Relaxed structures from a DFT study of In on Ru's site at the basal ⟨a⟩ edge dislocation in Ru (P63/mmc)

They can include metastable forms and reference structures, such as a clean host or a free molecule. Learned potentials proposed many of the starting structures, and made any amorphous part.

The defect in the dipole's cell (InRu743), relaxed in PBEsol with the first 502 atoms held:
744
Lattice="41.8698 0 0 0.0729 25.5336 2.3305 0 0 9.3219" pbc="T T T"
Ru 9.901 5.577 0.554
Ru 4.471 1.298 0.74
Ru 15.733 1.311 0.733
Ru 7.262 1.406 0.698
Ru 10.095 1.443 0.69
Ru 12.938 1.419 0.696
Ru 4.173 5.471 0.749
Ru 16.022 5.474 0.738
Ru 7.103 5.578 0.681
Ru 13.245 5.621 0.669
Ru 35.215 0.752 0.82
Ru 37.989 0.869 0.803
Ru 40.768 1.008 0.784
Ru 1.676 1.15 0.764
Ru 18.534 1.159 0.763
Ru 29.698 4.915 0.788
Ru 32.416 4.92 0.789
Ru 26.981 4.971 0.786
Ru 35.134 4.976 0.785
Ru 24.264 5.072 0.781
Ru 37.849 5.077 0.781
Ru 21.541 5.201 0.775
Ru 40.57 5.202 0.775
Ru 1.43 5.335 0.768
Ru 18.815 5.339 0.767
Ru 8.628 3.496 1.405
Ru 11.547 3.532 1.365
Ru 0.19 3.17 1.537
Ru 20.036 3.173 1.536
Ru 2.963 3.311 1.514
Ru 17.249 3.324 1.504
Ru 5.788 3.47 1.456
Ru 14.428 3.473 1.461
Ru 31.063 7.032 1.546
Ru 25.691 7.139 1.548
Ru 28.376 7.061 1.546
Ru 33.751 7.065 1.547
Ru 36.436 7.144 1.549
Ru 36.339 11.405 1.531
Ru 38.963 11.541 1.546
Ru 38.817 15.85 1.534
Ru 31.051 2.791 1.58
Ru 33.801 2.825 1.576
Ru 25.554 2.906 1.566
Ru 36.548 2.911 1.566
Ru 22.799 3.031 1.552
Ru 39.3 3.033 1.553
Ru 23.013 7.254 1.551
Ru 39.115 7.257 1.551
Ru 20.35 7.39 1.56
Ru 41.782 7.389 1.557
Ru 2.553 7.53 1.575
Ru 17.712 7.539 1.58
Ru 5.15 7.698 1.622
Ru 15.136 7.723 1.636
Ru 41.578 11.687 1.561
Ru 2.316 11.837 1.58
Ru 17.971 11.848 1.583
Ru 4.92 11.984 1.602
Ru 15.368 11.998 1.605
Ru 7.533 12.089 1.621
Ru 10.146 12.115 1.636
Ru 12.755 12.094 1.623
Ru 41.43 16 1.55
Ru 2.19 16.139 1.56
Ru 4.835 16.262 1.568
Ru 7.493 16.35 1.574
Ru 15.468 16.273 1.569
Ru 10.153 16.38 1.577
Ru 12.812 16.356 1.575
Ru 7.663 7.888 1.708
Ru 12.62 7.874 1.74
Ru 10.159 7.818 1.769
Ru 11.422 5.6 2.842
Ru 8.68 5.588 2.918
Ru 8.665 1.425 3.028
Ru 11.523 1.447 3.008
Ru 14.332 1.374 3.049
Ru 5.598 5.536 3.048
Ru 36.601 0.806 3.144
Ru 39.378 0.937 3.123
Ru 0.287 1.079 3.105
Ru 19.927 1.083 3.104
Ru 3.072 1.224 3.084
Ru 17.135 1.235 3.081
Ru 5.876 1.366 3.051
Ru 28.34 4.937 3.118
Ru 31.057 4.91 3.119
Ru 33.775 4.941 3.117
Ru 25.622 5.018 3.114
Ru 36.492 5.023 3.114
Ru 22.904 5.135 3.109
Ru 39.209 5.138 3.109
Ru 0.062 5.268 3.103
Ru 20.179 5.269 3.102
Ru 2.804 5.402 3.094
Ru 17.424 5.408 3.087
Ru 14.637 5.551 3.055
Ru 33.728 9.185 3.083
Ru 36.386 9.271 3.089
Ru 39.031 9.393 3.096
Ru 20.483 9.535 3.108
Ru 41.662 9.532 3.106
Ru 2.405 9.682 3.123
Ru 17.877 9.694 3.126
Ru 38.906 13.695 3.076
Ru 41.514 13.845 3.095
Ru 2.259 13.991 3.11
Ru 4.883 14.128 3.126
Ru 15.413 14.139 3.127
Ru 7.516 14.218 3.138
Ru 12.781 14.225 3.141
Ru 10.149 14.255 3.145
Ru 38.666 18.003 3.083
Ru 41.309 18.143 3.099
Ru 2.106 18.274 3.105
Ru 4.784 18.389 3.108
Ru 15.529 18.399 3.109
Ru 7.47 18.469 3.11
Ru 10.157 18.503 3.111
Ru 12.845 18.476 3.11
Ru 38.25 22.219 3.148
Ru 41.029 22.362 3.119
Ru 1.918 22.499 3.104
Ru 4.67 22.621 3.091
Ru 15.664 22.633 3.09
Ru 7.418 22.709 3.08
Ru 10.166 22.745 3.076
Ru 12.916 22.717 3.08
Ru 33.83 0.711 3.159
Ru 4.992 9.849 3.151
Ru 15.295 9.866 3.158
Ru 7.577 9.971 3.202
Ru 10.145 9.992 3.228
Ru 12.716 9.982 3.209
Ru 10.095 3.496 3.707
Ru 12.965 3.523 3.729
Ru 4.374 3.387 3.818
Ru 15.847 3.402 3.819
Ru 7.219 3.535 3.766
Ru 6.004 24.78 3.836
Ru 14.339 24.794 3.835
Ru 8.776 24.852 3.818
Ru 11.563 24.857 3.816
Ru 29.679 2.797 3.911
Ru 32.426 2.8 3.909
Ru 35.174 2.863 3.902
Ru 24.178 2.965 3.89
Ru 37.924 2.969 3.89
Ru 21.42 3.101 3.875
Ru 40.679 3.101 3.876
Ru 1.574 3.241 3.858
Ru 18.645 3.248 3.851
Ru 29.719 7.038 3.877
Ru 32.407 7.041 3.877
Ru 27.032 7.095 3.877
Ru 35.094 7.098 3.878
Ru 24.351 7.192 3.88
Ru 37.776 7.198 3.88
Ru 21.679 7.32 3.885
Ru 40.451 7.322 3.884
Ru 1.236 7.458 3.894
Ru 19.028 7.463 3.896
Ru 3.858 7.61 3.922
Ru 16.419 7.627 3.931
Ru 37.652 11.47 3.869
Ru 40.271 11.614 3.884
Ru 1.012 11.762 3.901
Ru 3.618 11.914 3.922
Ru 16.671 11.926 3.925
Ru 6.225 12.043 3.942
Ru 14.065 12.057 3.946
Ru 40.121 15.926 3.873
Ru 0.873 16.07 3.886
Ru 3.511 16.205 3.895
Ru 16.792 16.215 3.895
Ru 6.163 16.311 3.901
Ru 14.141 16.321 3.902
Ru 8.823 16.374 3.906
Ru 11.482 16.376 3.906
Ru 39.795 20.197 3.889
Ru 0.649 20.329 3.881
Ru 3.369 20.455 3.876
Ru 16.955 20.466 3.876
Ru 6.086 20.557 3.871
Ru 8.803 20.618 3.868
Ru 11.521 20.618 3.868
Ru 14.239 20.567 3.871
Ru 36.747 24.236 3.919
Ru 39.541 24.381 3.892
Ru 0.451 24.524 3.873
Ru 3.228 24.663 3.855
Ru 17.116 24.674 3.852
Ru 6.408 7.809 3.983
Ru 13.884 7.835 4.021
Ru 8.841 12.116 3.961
Ru 11.449 12.112 3.962
Ru 8.9 7.882 4.086
Ru 11.399 7.853 4.086
Ru 10.269 5.571 5.209
Ru 13.051 5.58 5.301
Ru 40.768 1.008 5.445
Ru 1.677 1.151 5.426
Ru 18.533 1.158 5.423
Ru 4.471 1.296 5.399
Ru 15.732 1.314 5.398
Ru 7.263 1.408 5.362
Ru 10.099 1.441 5.35
Ru 12.938 1.415 5.354
Ru 29.699 4.918 5.45
Ru 32.417 4.917 5.449
Ru 26.981 4.971 5.446
Ru 35.133 4.976 5.447
Ru 24.264 5.072 5.442
Ru 37.85 5.078 5.442
Ru 21.542 5.2 5.436
Ru 40.57 5.203 5.437
Ru 1.424 5.335 5.429
Ru 18.805 5.34 5.428
Ru 4.2 5.466 5.408
Ru 16.055 5.485 5.403
Ru 6.974 5.611 5.356
Ru 35.058 9.222 5.416
Ru 37.711 9.328 5.423
Ru 40.349 9.462 5.431
Ru 1.101 9.605 5.444
Ru 19.177 9.613 5.447
Ru 37.604 13.618 5.395
Ru 40.21 13.77 5.416
Ru 0.951 13.918 5.433
Ru 3.57 14.062 5.449
Ru 39.986 18.074 5.423
Ru 0.77 18.21 5.434
Ru 3.444 18.335 5.437
Ru 6.126 18.435 5.439
Ru 14.188 18.442 5.44
Ru 8.813 18.493 5.441
Ru 11.502 18.498 5.441
Ru 0.54 22.431 5.442
Ru 3.295 22.563 5.428
Ru 17.041 22.574 5.428
Ru 6.044 22.671 5.416
Ru 8.793 22.734 5.408
Ru 11.54 22.739 5.406
Ru 14.29 22.681 5.415
Ru 35.215 0.753 5.481
Ru 37.99 0.869 5.463
Ru 3.703 9.761 5.466
Ru 16.585 9.782 5.469
Ru 6.28 9.925 5.505
Ru 14.003 9.938 5.516
Ru 16.725 14.076 5.45
Ru 6.198 14.183 5.463
Ru 8.833 14.246 5.474
Ru 14.098 14.19 5.466
Ru 11.465 14.251 5.474
Ru 39.644 22.291 5.46
Ru 8.864 9.995 5.552
Ru 11.425 9.997 5.553
Ru 8.654 3.524 6.037
Ru 5.778 3.46 6.131
Ru 11.563 3.492 6.06
Ru 14.411 3.491 6.104
Ru 10.173 24.868 6.145
Ru 31.052 2.791 6.241
Ru 33.8 2.825 6.238
Ru 25.555 2.905 6.227
Ru 36.549 2.911 6.227
Ru 22.8 3.03 6.213
Ru 39.301 3.033 6.214
Ru 0.189 3.17 6.199
Ru 20.034 3.174 6.195
Ru 2.968 3.313 6.171
Ru 17.253 3.323 6.17
Ru 31.063 7.032 6.207
Ru 25.691 7.139 6.209
Ru 28.375 7.061 6.207
Ru 33.75 7.065 6.208
Ru 36.436 7.144 6.209
Ru 23.013 7.254 6.212
Ru 39.115 7.258 6.212
Ru 20.35 7.39 6.219
Ru 41.782 7.389 6.219
Ru 2.556 7.528 6.234
Ru 17.717 7.541 6.242
Ru 36.338 11.404 6.192
Ru 38.963 11.541 6.207
Ru 41.578 11.687 6.222
Ru 2.316 11.837 6.241
Ru 17.971 11.849 6.244
Ru 38.818 15.85 6.194
Ru 41.43 15.999 6.211
Ru 2.19 16.139 6.221
Ru 4.835 16.262 6.229
Ru 7.493 16.349 6.235
Ru 15.468 16.273 6.23
Ru 10.152 16.38 6.238
Ru 12.812 16.356 6.235
Ru 38.414 20.13 6.224
Ru 41.158 20.264 6.215
Ru 2.01 20.394 6.209
Ru 4.727 20.509 6.204
Ru 15.597 20.52 6.204
Ru 7.445 20.594 6.2
Ru 10.162 20.626 6.198
Ru 12.879 20.6 6.2
Ru 38.146 24.308 6.234
Ru 40.931 24.453 6.213
Ru 1.84 24.595 6.194
Ru 18.507 24.604 6.193
Ru 4.617 24.726 6.174
Ru 15.727 24.736 6.174
Ru 7.388 24.823 6.159
Ru 12.949 24.831 6.153
Ru 5.148 7.696 6.282
Ru 15.139 7.734 6.302
Ru 4.92 11.984 6.263
Ru 15.369 11.998 6.266
Ru 7.533 12.088 6.28
Ru 10.145 12.115 6.297
Ru 12.755 12.094 6.286
Ru 10.139 7.82 6.431
Ru 7.669 7.877 6.381
Ru 12.633 7.89 6.387
Ru 8.727 5.606 7.514
Ru 11.46 5.591 7.553
Ru 3.073 1.223 7.745
Ru 17.135 1.237 7.741
Ru 5.872 1.363 7.715
Ru 8.673 1.441 7.674
Ru 11.529 1.432 7.689
Ru 14.325 1.382 7.705
Ru 5.578 5.539 7.727
Ru 14.614 5.551 7.693
Ru 33.728 9.184 7.744
Ru 38.906 13.695 7.737
Ru 38.669 18.001 7.742
Ru 7.418 22.709 7.742
Ru 10.167 22.744 7.737
Ru 12.915 22.716 7.74
Ru 33.826 0.711 7.824
Ru 36.601 0.808 7.803
Ru 39.378 0.937 7.785
Ru 0.286 1.079 7.766
Ru 19.926 1.083 7.765
Ru 28.34 4.937 7.779
Ru 31.057 4.91 7.78
Ru 33.775 4.941 7.779
Ru 25.622 5.018 7.775
Ru 36.492 5.023 7.775
Ru 22.904 5.135 7.77
Ru 39.209 5.138 7.77
Ru 0.06 5.268 7.764
Ru 20.178 5.269 7.763
Ru 2.807 5.401 7.752
Ru 17.427 5.41 7.752
Ru 36.386 9.271 7.75
Ru 39.031 9.393 7.757
Ru 20.483 9.535 7.768
Ru 41.662 9.532 7.768
Ru 2.405 9.682 7.783
Ru 17.878 9.694 7.788
Ru 4.992 9.846 7.812
Ru 15.296 9.871 7.82
Ru 41.515 13.844 7.756
Ru 2.259 13.991 7.771
Ru 4.883 14.127 7.786
Ru 15.413 14.14 7.789
Ru 7.516 14.219 7.8
Ru 12.781 14.225 7.801
Ru 10.149 14.255 7.806
Ru 41.309 18.143 7.761
Ru 2.105 18.275 7.767
Ru 4.785 18.389 7.769
Ru 15.53 18.399 7.77
Ru 7.469 18.47 7.771
Ru 10.158 18.503 7.772
Ru 12.845 18.476 7.771
Ru 38.255 22.221 7.804
Ru 41.028 22.362 7.781
Ru 1.919 22.499 7.765
Ru 4.671 22.622 7.751
Ru 15.664 22.633 7.752
Ru 7.572 9.978 7.861
Ru 10.147 9.992 7.889
Ru 12.711 9.979 7.872
Ru 7.233 3.523 8.403
Ru 10.09 3.501 8.373
Ru 12.978 3.547 8.415
Ru 21.419 3.101 8.536
Ru 40.678 3.101 8.538
Ru 1.576 3.241 8.517
Ru 18.647 3.249 8.515
Ru 4.365 3.387 8.488
Ru 15.836 3.402 8.469
Ru 29.719 7.039 8.538
Ru 32.407 7.04 8.538
Ru 27.032 7.094 8.539
Ru 35.094 7.1 8.539
Ru 24.351 7.193 8.541
Ru 37.776 7.197 8.541
Ru 21.679 7.32 8.545
Ru 40.451 7.322 8.545
Ru 37.652 11.469 8.53
Ru 40.271 11.614 8.545
Ru 40.12 15.926 8.534
Ru 0.873 16.071 8.547
Ru 39.789 20.197 8.549
Ru 0.649 20.33 8.542
Ru 3.37 20.455 8.537
Ru 16.956 20.466 8.537
Ru 6.086 20.557 8.532
Ru 8.803 20.615 8.529
Ru 11.521 20.622 8.529
Ru 14.238 20.566 8.532
Ru 0.45 24.524 8.534
Ru 3.229 24.663 8.515
Ru 17.116 24.675 8.513
Ru 6.003 24.781 8.498
Ru 8.778 24.85 8.479
Ru 14.338 24.793 8.495
Ru 11.565 24.858 8.479
Ru 29.678 2.797 8.571
Ru 32.425 2.8 8.572
Ru 35.175 2.863 8.563
Ru 24.178 2.964 8.551
Ru 37.923 2.969 8.551
Ru 1.237 7.458 8.554
Ru 19.03 7.463 8.559
Ru 3.858 7.607 8.583
Ru 16.42 7.631 8.595
Ru 1.012 11.762 8.562
Ru 3.618 11.912 8.583
Ru 16.671 11.928 8.587
Ru 6.224 12.047 8.604
Ru 8.841 12.112 8.62
Ru 11.449 12.118 8.625
Ru 14.064 12.053 8.607
Ru 3.511 16.204 8.556
Ru 16.792 16.216 8.557
Ru 6.163 16.312 8.562
Ru 14.141 16.32 8.564
Ru 8.823 16.373 8.567
Ru 11.483 16.377 8.567
Ru 36.747 24.234 8.578
Ru 39.541 24.382 8.554
Ru 6.411 7.811 8.66
Ru 13.888 7.837 8.66
Ru 8.905 7.877 8.739
Ru 11.405 7.865 8.753
Ru 35.058 9.221 10.077
Ru 37.71 9.328 10.084
Ru 40.349 9.461 10.092
Ru 1.102 9.605 10.105
Ru 19.177 9.613 10.107
Ru 3.701 9.763 10.126
Ru 16.581 9.779 10.133
Ru 37.604 13.62 10.057
Ru 40.21 13.77 10.077
Ru 0.951 13.918 10.094
Ru 3.57 14.063 10.11
Ru 16.725 14.075 10.112
Ru 6.198 14.181 10.124
Ru 8.833 14.248 10.134
Ru 11.465 14.249 10.136
Ru 14.098 14.192 10.126
Ru 39.985 18.074 10.086
Ru 0.77 18.21 10.094
Ru 3.444 18.335 10.098
Ru 6.126 18.434 10.101
Ru 14.188 18.444 10.101
Ru 8.813 18.495 10.102
Ru 11.502 18.497 10.102
Ru 39.642 22.291 10.123
Ru 0.54 22.431 10.102
Ru 3.295 22.563 10.089
Ru 17.041 22.575 10.089
Ru 6.044 22.671 10.077
Ru 8.793 22.735 10.068
Ru 11.541 22.739 10.069
Ru 14.289 22.68 10.076
Ru 6.283 9.923 10.167
Ru 14.004 9.938 10.177
Ru 8.863 10.001 10.21
Ru 11.424 9.991 10.218
Ru 4.617 24.724 10.837
Ru 15.725 24.739 10.833
Ru 7.392 24.823 10.816
Ru 12.953 24.833 10.817
Ru 10.167 24.869 10.807
Ru 38.411 20.131 10.888
Ru 41.159 20.264 10.876
Ru 2.01 20.394 10.87
Ru 4.728 20.509 10.865
Ru 15.597 20.52 10.865
Ru 7.445 20.593 10.861
Ru 10.162 20.626 10.859
Ru 12.88 20.6 10.861
Ru 38.145 24.309 10.896
Ru 40.932 24.453 10.874
Ru 1.84 24.595 10.855
Ru 18.506 24.604 10.854
Ru 26.884 0.746 0.827
Ru 29.659 0.678 0.838
Ru 32.444 0.682 0.836
Ru 24.101 0.869 0.805
Ru 21.32 1.009 0.785
Ru 31.065 15.548 1.421
Ru 28.439 11.299 1.514
Ru 31.073 11.277 1.51
Ru 33.706 11.314 1.518
Ru 25.804 11.392 1.527
Ru 23.181 11.526 1.545
Ru 28.504 15.496 1.464
Ru 25.91 15.609 1.514
Ru 33.644 15.562 1.461
Ru 36.224 15.688 1.506
Ru 23.329 15.824 1.53
Ru 20.728 16.002 1.55
Ru 28.306 2.819 1.577
Ru 20.573 11.687 1.563
Ru 18.108 16.149 1.562
Ru 31.045 17.706 2.865
Ru 28.462 13.43 3.035
Ru 31.072 13.41 3.016
Ru 33.685 13.447 3.037
Ru 33.55 17.649 2.976
Ru 28.587 17.68 2.978
Ru 36.064 17.835 3.032
Ru 25.494 0.801 3.148
Ru 22.711 0.936 3.126
Ru 28.409 9.176 3.082
Ru 31.069 9.151 3.079
Ru 25.752 9.255 3.087
Ru 23.107 9.383 3.096
Ru 25.845 13.512 3.057
Ru 36.3 13.548 3.054
Ru 23.243 13.684 3.072
Ru 20.641 13.844 3.093
Ru 18.032 14 3.112
Ru 26.03 17.798 3.079
Ru 23.488 17.994 3.07
Ru 20.861 18.146 3.102
Ru 18.205 18.285 3.106
Ru 21.185 22.365 3.125
Ru 18.419 22.508 3.106
Ru 28.268 0.704 3.162
Ru 31.055 0.669 3.168
Ru 32.606 22.005 3.223
Ru 26.8 22.104 3.231
Ru 35.439 22.075 3.2
Ru 23.965 22.216 3.157
Ru 29.69 21.978 3.285
Ru 27.121 11.345 3.849
Ru 29.757 11.281 3.843
Ru 32.387 11.287 3.844
Ru 29.791 15.542 3.755
Ru 32.346 15.536 3.768
Ru 27.209 15.587 3.79
Ru 34.935 15.607 3.815
Ru 24.627 15.747 3.843
Ru 26.931 2.86 3.902
Ru 35.022 11.352 3.854
Ru 24.49 11.451 3.869
Ru 21.877 11.608 3.884
Ru 19.271 11.768 3.903
Ru 37.518 15.771 3.853
Ru 22.035 15.92 3.876
Ru 19.422 16.076 3.887
Ru 25.202 20.077 3.92
Ru 37.052 20.058 3.905
Ru 22.403 20.198 3.897
Ru 19.677 20.339 3.884
Ru 25.479 24.237 3.93
Ru 22.685 24.38 3.898
Ru 19.899 24.529 3.874
Ru 27.974 19.936 4.023
Ru 34.137 19.961 3.989
Ru 28.305 24.109 3.965
Ru 31.136 24.096 3.954
Ru 33.953 24.121 3.954
Ru 31.366 19.924 4.092
Ru 29.8 17.663 5.224
Ru 29.769 13.418 5.349
Ru 32.31 17.637 5.256
Ru 27.314 17.693 5.301
Ru 34.807 17.723 5.318
Ru 21.32 1.008 5.446
Ru 27.08 9.213 5.413
Ru 29.739 9.159 5.411
Ru 32.398 9.162 5.411
Ru 24.428 9.319 5.422
Ru 21.792 9.457 5.431
Ru 32.379 13.423 5.358
Ru 27.153 13.48 5.368
Ru 34.996 13.486 5.376
Ru 24.541 13.597 5.389
Ru 21.942 13.764 5.414
Ru 19.337 13.923 5.434
Ru 24.794 17.896 5.36
Ru 37.364 17.924 5.4
Ru 22.18 18.073 5.425
Ru 19.537 18.218 5.435
Ru 16.867 18.346 5.438
Ru 19.8 22.438 5.446
Ru 26.881 0.749 5.482
Ru 29.665 0.677 5.499
Ru 32.44 0.685 5.497
Ru 24.103 0.868 5.466
Ru 25.38 22.141 5.518
Ru 36.86 22.147 5.487
Ru 22.574 22.286 5.471
Ru 28.249 21.993 5.58
Ru 31.155 22.034 5.57
Ru 34.004 22.017 5.572
Ru 31.068 15.535 6.095
Ru 25.911 15.641 6.149
Ru 28.503 15.551 6.105
Ru 33.647 15.553 6.119
Ru 28.306 2.821 6.238
Ru 28.44 11.306 6.172
Ru 31.071 11.28 6.173
Ru 33.705 11.316 6.179
Ru 25.806 11.388 6.187
Ru 23.183 11.529 6.206
Ru 20.573 11.688 6.224
Ru 36.229 15.687 6.17
Ru 23.334 15.836 6.194
Ru 20.731 16.001 6.211
Ru 18.109 16.149 6.223
Ru 35.668 19.989 6.249
Ru 23.802 20.123 6.24
Ru 21.038 20.269 6.22
Ru 18.315 20.404 6.21
Ru 24.084 24.301 6.244
Ru 21.293 24.454 6.215
Ru 26.578 19.982 6.301
Ru 29.712 24.105 6.282
Ru 32.548 24.095 6.298
Ru 26.894 24.157 6.276
Ru 35.353 24.174 6.262
Ru 29.86 19.945 6.425
Ru 32.543 19.941 6.42
Ru 28.594 17.705 7.487
Ru 31.074 17.7 7.565
Ru 33.551 17.658 7.588
Ru 26.038 17.768 7.616
Ru 28.41 9.176 7.743
Ru 31.068 9.156 7.741
Ru 25.752 9.259 7.749
Ru 28.467 13.425 7.687
Ru 31.068 13.428 7.687
Ru 33.688 13.444 7.698
Ru 25.845 13.526 7.707
Ru 36.3 13.551 7.718
Ru 23.245 13.684 7.734
Ru 36.069 17.841 7.708
Ru 28.274 0.701 7.825
Ru 31.048 0.676 7.833
Ru 25.491 0.805 7.805
Ru 22.71 0.936 7.786
Ru 23.109 9.385 7.757
Ru 20.641 13.845 7.755
Ru 18.032 14.001 7.772
Ru 23.492 17.988 7.753
Ru 20.864 18.147 7.76
Ru 18.206 18.284 7.768
Ru 35.455 22.077 7.837
Ru 23.98 22.21 7.823
Ru 21.184 22.363 7.787
Ru 18.42 22.508 7.767
Ru 32.58 22.012 7.934
Ru 26.803 22.054 7.871
Ru 29.716 22.06 7.906
Ru 27.214 15.549 8.444
Ru 32.356 15.533 8.429
Ru 29.769 15.571 8.425
Ru 27.122 11.343 8.508
Ru 29.755 11.293 8.5
Ru 32.387 11.291 8.503
Ru 35.023 11.352 8.516
Ru 24.493 11.463 8.526
Ru 21.878 11.607 8.545
Ru 34.935 15.615 8.48
Ru 24.632 15.741 8.51
Ru 37.517 15.772 8.513
Ru 22.038 15.917 8.531
Ru 19.423 16.077 8.549
Ru 19.675 20.337 8.546
Ru 19.899 24.529 8.535
Ru 26.931 2.858 8.564
Ru 19.271 11.767 8.564
Ru 34.261 19.933 8.613
Ru 25.163 20.038 8.593
Ru 28.321 20.044 8.646
Ru 37.031 20.067 8.571
Ru 22.42 20.199 8.555
Ru 28.29 24.135 8.61
Ru 31.141 24.084 8.646
Ru 33.959 24.133 8.606
Ru 25.487 24.229 8.583
Ru 22.688 24.379 8.557
Ru 31.012 19.958 8.769
Ru 32.307 17.65 9.887
Ru 29.896 17.733 9.873
In 27.321 17.822 9.928
Ru 29.774 13.41 10.013
Ru 32.378 13.421 10.019
Ru 27.152 13.476 10.029
Ru 34.995 13.49 10.038
Ru 34.811 17.742 10.012
Ru 27.079 9.227 10.074
Ru 29.739 9.158 10.07
Ru 32.398 9.162 10.072
Ru 24.428 9.316 10.082
Ru 21.792 9.456 10.092
Ru 24.538 13.591 10.053
Ru 21.94 13.76 10.073
Ru 19.337 13.924 10.095
Ru 24.736 17.883 10.061
Ru 37.361 17.922 10.057
Ru 22.188 18.07 10.082
Ru 19.532 18.218 10.096
Ru 16.867 18.346 10.1
Ru 22.572 22.293 10.13
Ru 19.799 22.437 10.107
Ru 34.035 22.027 10.19
Ru 25.36 22.144 10.16
Ru 28.244 22.07 10.233
Ru 36.853 22.149 10.159
Ru 31.138 21.994 10.291
Ru 35.608 20.014 10.926
Ru 23.784 20.136 10.9
Ru 21.039 20.266 10.879
Ru 18.315 20.405 10.871
Ru 32.553 24.105 10.948
Ru 26.879 24.179 10.931
Ru 35.353 24.176 10.926
Ru 24.081 24.307 10.9
Ru 21.291 24.456 10.877
Ru 32.837 19.905 11.016
Ru 26.657 20.104 10.994
Ru 29.718 24.083 10.971
Ru 29.441 19.934 11.074
